Relaxed structures: Pm-3m AuZn(110) on Pa-3 MgSe2(100)

6 cells of AuZn(110) on 2 of MgSe2(100), with [001] along [011]; the film is strained by +2.6% and −3.3% in the plane and +1.2% along its normal. The learned potential PET-MAD placed the film on the substrate, for up to three pairs of terminations. DFT then relaxed up to 6 Å on each side of the interface, with the rest of the substrate held and the rest of the film rigid, and the same atoms of each slab alone.

The interface (36 Au, 24 Mg, 48 Se and 36 Zn atoms), relaxed in r2SCAN+rVV10:
144
Lattice="6.4411 6.4411 0 -6.4411 6.4411 0 0 0 44.8" pbc="T T F"
Se -0.71 0.814 6.877
Se -2.513 4.031 6.873
Se 3.928 4.031 6.873
Se -0.71 7.255 6.877
Mg -0.119 3.251 7.804
Mg -3.104 6.468 7.804
Mg 3.337 6.468 7.804
Mg -0.119 9.692 7.804
Se 2.534 2.607 8.195
Se -5.755 5.831 8.197
Se 0.686 5.831 8.197
Se 2.534 9.049 8.195
Se -0.709 2.509 10.228
Se -2.512 5.727 10.229
Se 3.929 5.727 10.229
Se -0.709 8.95 10.228
Mg 3.185 3.2 10.821
Mg -6.407 6.424 10.824
Mg 0.034 6.424 10.824
Mg 3.185 9.642 10.821
Se 0.686 3.907 11.548
Se -3.907 7.127 11.548
Se 2.534 7.127 11.548
Se 0.686 10.348 11.548
Se -0.686 0.686 13.397
Se -2.534 3.907 13.397
Se 3.907 3.907 13.397
Se -0.686 7.127 13.397
Mg 0 3.22 14.083
Mg -3.22 6.441 14.083
Mg 3.22 6.441 14.083
Mg 0 9.662 14.083
Se 2.534 2.534 14.769
Se -5.755 5.755 14.769
Se 0.686 5.755 14.769
Se 2.534 8.976 14.769
Se -0.686 2.534 16.617
Se -2.534 5.755 16.617
Se 3.907 5.755 16.617
Se -0.686 8.976 16.617
Mg 0 0 17.303
Mg -3.22 3.22 17.303
Mg 3.22 3.22 17.303
Mg 0 6.441 17.303
Se 0.686 3.907 17.99
Se -3.907 7.127 17.99
Se 2.534 7.127 17.99
Se 0.686 10.348 17.99
Se -2.541 3.89 19.836
Se 5.754 7.123 19.815
Se -2.525 10.336 19.841
Se -0.671 7.124 19.851
Mg 0.012 3.226 20.489
Mg -3.22 6.434 20.5
Mg 3.225 6.428 20.52
Mg 0.007 9.653 20.528
Se -3.89 8.974 21.231
Se 2.548 8.956 21.229
Se 0.678 12.202 21.206
Se 0.689 5.768 21.257
Se -0.72 2.495 22.96
Se -2.487 5.744 22.994
Se 3.951 5.676 23.037
Se -0.673 8.942 23.142
Mg 6.363 6.479 23.749
Mg -3.093 3.259 23.797
Mg -3.175 9.678 23.796
Mg -0.079 6.458 23.861
Se 0.852 10.449 24.215
Se -3.952 7.129 24.34
Se 0.66 3.896 24.373
Se 2.564 7.051 24.565
Au 0.135 0.592 26.645
Zn -0.335 3.217 26.551
Zn 4.074 7.806 26.56
Zn -1.359 8.708 26.622
Au 2.574 2.977 26.743
Au -2.863 3.964 26.656
Zn 1.956 5.592 26.659
Au -0.772 6.127 26.712
Zn -3.399 6.625 26.678
Zn 0.814 10.815 26.689
Au 4.622 4.937 26.818
Au 1.212 8.199 26.96
Au 0.777 4.398 28.738
Zn 1.338 1.739 28.793
Au -4.539 5.538 28.805
Au 3.042 6.661 28.857
Zn 2.458 9.336 28.938
Au -1.325 2.354 28.979
Zn 3.488 3.972 29.044
Zn -1.852 5.05 28.956
Zn 5.693 6.044 28.993
Au -2.437 7.723 28.995
Au -0.27 9.765 28.975
Zn 0.279 7.03 29.093
Au 2.145 3.05 31.143
Zn -0.466 3.688 31.145
Zn 1.66 5.735 31.091
Zn -3.758 6.821 31.141
Zn 0.601 11.148 31.129
Au 0.051 0.966 31.169
Au -3.162 4.16 31.152
Au 4.348 5.264 31.214
Au -1.06 6.324 31.241
Zn 3.787 7.924 31.164
Au 1.147 8.445 31.205
Zn -1.585 9.023 31.19
Zn 1.238 1.898 33.387
Au -1.446 2.435 33.387
Zn 3.385 4.045 33.387
Au 0.701 4.582 33.387
Zn -1.982 5.119 33.387
Au -4.666 5.655 33.387
Zn 5.532 6.192 33.387
Au 2.848 6.729 33.387
Zn 0.165 7.266 33.387
Au -2.519 7.803 33.387
Zn 2.312 9.413 33.387
Au -0.372 9.95 33.387
Au 0.167 0.825 35.6
Au 2.314 2.972 35.6
Zn -0.373 3.508 35.642
Au -3.054 4.046 35.6
Au 4.461 5.119 35.6
Zn 1.774 5.655 35.642
Au -0.907 6.193 35.6
Zn -3.594 6.729 35.642
Zn 3.921 7.802 35.642
Au 1.24 8.34 35.6
Zn -1.447 8.876 35.642
Zn 0.7 11.023 35.642
Zn 1.242 1.894 37.934
Au -1.442 2.429 37.868
Zn 3.389 4.041 37.934
Au 0.705 4.576 37.868
Zn -1.979 5.114 37.934
Au -4.663 5.65 37.868
Zn 5.536 6.188 37.934
Au 2.852 6.723 37.868
Zn 0.168 7.261 37.934
Au -2.516 7.797 37.868
Zn 2.315 9.409 37.934
Au -0.369 9.944 37.868

The strained slab of Pm-3m AuZn(110) alone (36 Au and 36 Zn atoms), relaxed in r2SCAN+rVV10:
72
Lattice="6.4411 6.4411 0 -6.4411 6.4411 0 0 0 25.6" pbc="T T F"
Au 0.106 0.878 7.191
Au 2.259 3.023 7.189
Zn -0.42 3.564 7.17
Au -3.109 4.097 7.189
Au 4.404 5.167 7.19
Zn 1.723 5.71 7.17
Au -0.965 6.24 7.189
Zn -3.654 6.777 7.171
Zn 3.857 7.845 7.173
Au 1.18 8.391 7.192
Zn -1.506 8.919 7.171
Zn 0.656 11.085 7.172
Zn 1.173 1.961 9.384
Zn 3.321 4.104 9.386
Zn -2.047 5.177 9.386
Zn 5.465 6.252 9.385
Zn 0.095 7.327 9.385
Zn 2.249 9.474 9.384
Au -1.51 2.493 9.487
Au 0.639 4.645 9.498
Au -4.731 5.718 9.509
Au 2.779 6.788 9.508
Au -2.588 7.86 9.499
Au -0.435 10.011 9.485
Au 0.093 0.891 11.663
Au 2.24 3.037 11.665
Zn -0.448 3.575 11.707
Au -3.131 4.114 11.665
Au 4.383 5.188 11.664
Zn 1.699 5.721 11.715
Au -0.983 6.26 11.665
Zn -3.665 6.798 11.716
Zn 3.853 7.875 11.71
Au 1.168 8.405 11.663
Zn -1.515 8.947 11.706
Zn 0.622 11.086 11.71
Zn 1.179 1.951 13.914
Au -1.505 2.488 13.914
Zn 3.325 4.098 13.914
Au 0.642 4.635 13.914
Zn -2.042 5.172 13.914
Au -4.726 5.708 13.914
Zn 5.472 6.245 13.914
Au 2.789 6.782 13.914
Zn 0.105 7.319 13.914
Au -2.579 7.856 13.914
Zn 2.252 9.466 13.914
Au -0.432 10.003 13.914
Au 0.107 0.878 16.126
Au 2.254 3.025 16.126
Au -3.114 4.099 16.126
Au 4.401 5.172 16.126
Au -0.966 6.246 16.126
Au 1.181 8.393 16.126
Zn -0.433 3.561 16.168
Zn 1.714 5.708 16.168
Zn -3.653 6.782 16.168
Zn 3.861 7.855 16.168
Zn -1.506 8.929 16.168
Zn 0.641 11.076 16.168
Au -1.502 2.482 18.394
Au 0.645 4.629 18.394
Au -4.723 5.703 18.394
Au 2.792 6.776 18.394
Au -2.576 7.85 18.394
Au -0.429 9.997 18.394
Zn 1.182 1.947 18.46
Zn 3.329 4.094 18.46
Zn -2.038 5.167 18.46
Zn 5.476 6.241 18.46
Zn 0.109 7.314 18.46
Zn 2.256 9.461 18.46
